Crystal record: Ti2Mo2C3 (C2/m)

This crystal was built from Ti2Cr2C3 (C2/m; itself a constructed crystal) by replacing Cr by Mo.

How was it computed?
r2SCAN: meta-GGA DFT (our DFT code), gave the structure
HISS: hybrid DFT (our DFT code), relaxed for itself
PBEsol: plane-wave DFT (our DFT code), relaxed for itself

Computing times, on virtual CPUs of a shared AMD EPYC server
Method | k-points | One run
r2SCAN (our DFT code) | 13×13×8 | 2.4 min on 1 CPU
PBEsol (our DFT code) | 13×13×8 | 1.9 min on 1 CPU
r2SCAN (our DFT code, second run) | 13×13×8 | 87 s on 1 CPU
OFR2 (VASP) | 13×13×8 | not given
HISS (our DFT code) | 11×11×7 | 1.7 min on 8 CPUs
PBEsol+DMFT (w2dynamics) | 12×12×6 | not given
One run is the wall time to compute the 7-atom cell from scratch, at fixed geometry with those k-points, plus any analysis of its bands, orbitals and charges, which differs between methods. DMFT's k-points and times are for primitive cells, which can have fewer atoms, and one run covers its bands and all the iterations of its loop.

The formation energy's elemental references include diamond-cubic C. HISS tends to make a metal's bands too wide and its moments too large, so a GGA is often nearer to measurement. HISS is a doubly range-separated hybrid on PBE, with exact exchange only at middle range. The density of states is a broadened average over interpolated bands, and can be 20% or more from the value at the Fermi level itself.

Where are the atoms?
The crystal is monoclinic (C2/m). Its primitive cell in JSON:
{"lattice_angstrom": [[5.0283, -1.5231, 0.2231], [5.0283, 1.5231, 0.2231], [-1.2776, 0.0, 5.115]], "species": ["C", "C", "C", "Ti", "Ti", "Mo", "Mo"], "fractional": [[0.0, 0.0, 0.0], [0.2501, 0.2501, 0.7542], [0.7499, 0.7499, 0.2458], [0.3749, 0.3749, 0.1233], [0.6251, 0.6251, 0.8767], [0.1329, 0.1329, 0.3629], [0.8671, 0.8671, 0.6371]]}

What is known of its stability?
At 0 K, r2SCAN finds no imaginary vibration at the zone centre.

What does the calculation predict?
Formation energy (eV/atom): r2SCAN gives −0.671, PBEsol gives −0.637
Volume per atom (Å³): r2SCAN gives 11.32, HISS gives 10.96, PBEsol gives 11.08
Bulk modulus (GPa): PBEsol gives 245
Density of states at E_F (states/eV per atom): r2SCAN gives 0.36, HISS gives 0.28, PBEsol gives 0.37
Shear modulus (GPa): PBEsol gives 163

It has no band gap in r2SCAN, and the states at the Fermi level are mainly Mo d and Ti d. It has none in HISS either. Dynamical mean-field theory (PBEsol+DMFT in w2dynamics; U = 3.2 eV and J = 0.53 eV on Mo d; U = 3.7 eV and J = 0.57 eV on Ti d) describes the paramagnet at 600 K. Such results depend on U and J. The paramagnet is a Fermi liquid. It has a mass enhancement of 1.1 and no large unscreened d moment.